Relaxed structures: I4/m Nb5Se4(100) on Fm-3m MgS(100)

3 cells of Nb5Se4(100) on 8 of MgS(100), with [001] along [001]; the film is strained by +4.6% and +0.3% in the plane and −2.7% along its normal. The learned potential PET-MAD placed the film on the substrate, for up to three pairs of terminations. DFT then relaxed up to 6 Å on each side of the interface, with the rest of the substrate held and the rest of the film rigid, and the same atoms of each slab alone.

The interface (56 Mg, 45 Nb, 56 S and 36 Se atoms), relaxed in r2SCAN+rVV10:
193
Lattice="7.3259 7.3259 0 -7.3259 7.3259 0 0 0 48" pbc="T T F"
S -1.833 5.491 7.141
S 1.83 5.491 7.141
S -5.496 9.154 7.141
S -1.833 9.154 7.141
S 1.83 9.153 7.141
S 5.493 9.153 7.141
S -1.833 12.817 7.141
S 1.83 12.817 7.141
Mg -0.003 3.662 7.324
Mg 3.66 3.662 7.324
Mg -3.666 7.325 7.324
Mg -0.003 7.325 7.324
Mg 3.66 7.325 7.324
Mg 7.323 7.325 7.324
Mg -0.003 10.988 7.324
Mg 3.66 10.988 7.324
Mg -1.832 1.831 9.752
Mg 1.831 1.831 9.752
S -0.001 3.66 9.832
Mg -5.495 5.494 9.752
Mg -1.832 5.494 9.752
Mg 1.831 5.494 9.752
Mg 5.494 5.494 9.752
S -3.664 7.323 9.832
S -0.001 7.323 9.832
S 3.662 7.323 9.832
Mg -1.832 9.156 9.752
Mg 1.831 9.156 9.752
S -3.664 10.986 9.832
S -0.001 10.986 9.832
S 3.662 10.986 9.832
S -0.001 14.649 9.832
Mg 0 0 12.396
S -1.831 1.832 12.396
S 1.831 1.831 12.396
Mg -3.663 3.663 12.396
Mg 0 3.663 12.396
Mg 3.663 3.663 12.396
S -5.494 5.494 12.396
S -1.831 5.494 12.396
S 1.831 5.494 12.396
S 5.494 5.494 12.396
Mg -3.663 7.326 12.396
Mg 0 7.326 12.396
Mg 3.663 7.326 12.396
S -1.832 9.157 12.396
S 1.831 9.157 12.396
Mg 0 10.989 12.396
S 0 0 14.986
Mg -1.832 1.832 14.986
Mg 1.831 1.831 14.986
S -3.663 3.663 14.986
S 0 3.663 14.986
S 3.663 3.663 14.986
Mg -5.494 5.494 14.986
Mg -1.831 5.494 14.986
Mg 1.831 5.494 14.986
Mg 5.494 5.494 14.986
S -3.663 7.326 14.986
S 0 7.326 14.986
S 3.663 7.326 14.986
Mg -1.832 9.157 14.986
Mg 1.831 9.157 14.986
S 0 10.989 14.986
Mg 0 0 17.576
S -1.831 1.832 17.576
S 1.831 1.831 17.576
Mg -3.663 3.663 17.576
Mg 0 3.663 17.576
Mg 3.663 3.663 17.576
S -5.494 5.494 17.576
S -1.831 5.494 17.576
S 1.831 5.494 17.576
S 5.494 5.494 17.576
Mg -3.663 7.326 17.576
Mg 0 7.326 17.576
Mg 3.663 7.326 17.576
S -1.832 9.157 17.576
S 1.831 9.157 17.576
Mg 0 10.989 17.576
S -0.014 3.673 20.15
S 3.653 7.341 20.149
Mg -1.825 1.825 20.227
Mg 1.839 1.842 20.177
S -3.664 3.664 20.17
Mg -5.498 5.497 20.224
Mg -1.83 5.494 20.218
Mg 1.841 5.485 20.229
Mg 5.484 5.487 20.175
S -7.322 7.323 20.156
S -3.653 7.311 20.152
S 0.001 7.325 20.16
Mg -1.835 9.162 20.226
Mg 1.832 9.157 20.218
S -3.66 10.985 20.166
S 0.015 10.979 20.151
Mg 0.004 3.663 22.648
Mg -3.666 7.329 22.644
Mg 3.664 7.322 22.647
Mg -0.003 10.993 22.644
Mg 0 0.003 22.689
S 1.843 1.846 22.713
Mg -3.659 3.659 22.674
S 5.479 5.484 22.707
Mg 0.007 7.319 22.666
Mg -3.661 10.985 22.776
S -1.825 1.825 22.882
S -5.498 5.498 22.91
S -1.841 5.489 22.874
S 1.819 5.506 22.87
S -1.805 9.132 22.877
S 1.838 9.167 22.873
Se -5.979 8.311 25.914
Se -3.533 10.778 25.855
Se -1.068 13.219 25.917
Nb -3.623 8.442 27.236
Nb -1.2 10.864 27.239
Nb 1.26 13.31 27.255
Nb 1.94 2.863 27.735
Nb 4.38 5.301 27.738
Nb 6.832 7.737 27.762
Se -3.596 5.967 28.397
Se -1.158 8.398 28.398
Se 1.277 10.838 28.398
Nb -5.458 7.835 29.229
Nb -3.028 10.268 29.23
Nb -0.592 12.701 29.23
Se -0.13 2.496 29.476
Se 2.307 4.936 29.47
Se 4.746 7.373 29.477
Nb -2.857 7.659 30.4
Nb -0.418 10.099 30.4
Nb 2.023 12.546 30.397
Nb 2.094 2.715 30.956
Nb 4.528 5.147 30.956
Nb 6.976 7.593 30.954
Se -1.037 5.838 31.112
Se 1.404 8.279 31.113
Se 3.846 10.723 31.112
Nb -0.911 3.274 31.922
Nb 1.529 5.714 31.92
Se -5.087 7.444 31.924
Nb 3.971 8.156 31.922
Se -2.643 9.885 31.924
Se -0.202 12.329 31.923
Nb -3.252 5.609 32.627
Nb -0.81 8.051 32.627
Nb 1.632 10.493 32.627
Se 1.389 3.416 33.301
Se 3.831 5.858 33.301
Se 6.273 8.3 33.301
Nb -0.618 5.419 33.876
Nb 1.824 7.861 33.876
Nb 4.266 10.303 33.876
Se -2.621 7.415 34.45
Se -0.179 9.857 34.45
Se 2.263 12.299 34.45
Nb -0.42 2.782 35.125
Nb 2.022 5.224 35.125
Nb 4.464 7.666 35.125
Nb -2.752 5.107 35.819
Nb -0.31 7.549 35.819
Se -5.911 8.266 35.813
Nb 2.132 9.991 35.819
Se -3.469 10.708 35.813
Se -1.027 13.15 35.813
Se -0.203 5.001 36.644
Se 2.239 7.443 36.644
Se 4.681 9.885 36.644
Nb -3.347 8.147 36.763
Nb -0.905 10.589 36.763
Nb 1.537 13.031 36.763
Nb 1.628 3.171 37.347
Nb 4.07 5.613 37.347
Nb 6.512 8.055 37.347
Se -3.576 5.931 38.254
Se -1.134 8.373 38.254
Se 1.307 10.815 38.254
Nb -5.529 7.892 38.501
Nb -3.087 10.334 38.501
Nb -0.645 12.776 38.501
Se -0.042 2.399 39.317
Se 2.399 4.841 39.317
Se 4.841 7.283 39.317
Nb -3.145 7.943 40.035
Nb -0.703 10.385 40.035
Nb 1.739 12.827 40.035
Nb -4.899 9.697 40.53
Nb -2.457 12.139 40.53
Nb -0.015 14.581 40.53
Se -5.008 7.364 41.91
Se -2.566 9.806 41.91
Se -0.124 12.248 41.91

The strained slab of I4/m Nb5Se4(100) alone (45 Nb and 36 Se atoms), relaxed in r2SCAN+rVV10:
81
Lattice="7.3259 7.3259 0 -7.3259 7.3259 0 0 0 30.24" pbc="T T F"
Se -6.107 8.49 7.111
Se -3.665 10.932 7.111
Se -1.223 13.374 7.111
Nb -3.794 8.619 8.498
Nb -1.352 11.061 8.498
Nb 1.09 13.503 8.498
Nb 1.785 3.04 8.971
Nb 4.227 5.482 8.971
Nb 6.669 7.924 8.971
Se -3.768 6.151 9.66
Se -1.326 8.593 9.66
Se 1.116 11.035 9.66
Nb -5.638 8.021 10.48
Nb -3.196 10.463 10.48
Nb -0.754 12.905 10.48
Se -0.3 2.683 10.707
Se 2.142 5.125 10.707
Se 4.584 7.567 10.707
Nb -3.029 7.854 11.656
Nb -0.587 10.296 11.656
Nb 1.855 12.738 11.656
Nb 1.916 2.909 12.198
Nb 4.358 5.351 12.198
Nb 6.8 7.793 12.198
Se -1.205 6.031 12.362
Se 1.237 8.473 12.362
Se 3.679 10.915 12.362
Nb -1.078 3.464 13.168
Nb 1.364 5.906 13.168
Se -5.257 7.64 13.176
Nb 3.806 8.347 13.168
Se -2.815 10.082 13.176
Se -0.373 12.524 13.176
Nb -3.42 5.802 13.876
Nb -0.978 8.244 13.876
Nb 1.464 10.686 13.876
Se 1.221 3.609 14.55
Se 3.663 6.051 14.55
Se 6.105 8.493 14.55
Nb -0.785 5.611 15.126
Nb 1.657 8.053 15.126
Nb 4.099 10.495 15.126
Se -2.789 7.608 15.7
Se -0.347 10.05 15.7
Se 2.095 12.492 15.7
Nb -0.588 2.974 16.374
Nb 1.854 5.416 16.374
Nb 4.296 7.858 16.374
Nb -2.919 5.299 17.069
Nb -0.477 7.741 17.069
Se -6.079 8.459 17.062
Nb 1.965 10.183 17.069
Se -3.637 10.901 17.062
Se -1.195 13.342 17.062
Se -0.37 5.193 17.893
Se 2.072 7.635 17.893
Se 4.514 10.077 17.893
Nb -3.514 8.34 18.012
Nb -1.072 10.781 18.012
Nb 1.37 13.223 18.012
Nb 1.461 3.363 18.597
Nb 3.903 5.805 18.597
Nb 6.345 8.247 18.597
Se -3.744 6.123 19.504
Se -1.302 8.565 19.504
Se 1.14 11.007 19.504
Nb -5.696 8.085 19.75
Nb -3.254 10.527 19.75
Nb -0.812 12.969 19.75
Se -0.21 2.592 20.567
Se 2.232 5.034 20.567
Se 4.674 7.476 20.567
Nb -3.313 8.135 21.284
Nb -0.871 10.577 21.284
Nb 1.571 13.019 21.284
Nb 2.26 2.564 21.779
Nb 4.702 5.005 21.779
Nb 7.144 7.447 21.779
Se -5.176 7.556 23.16
Se -2.734 9.998 23.16
Se -0.292 12.44 23.16
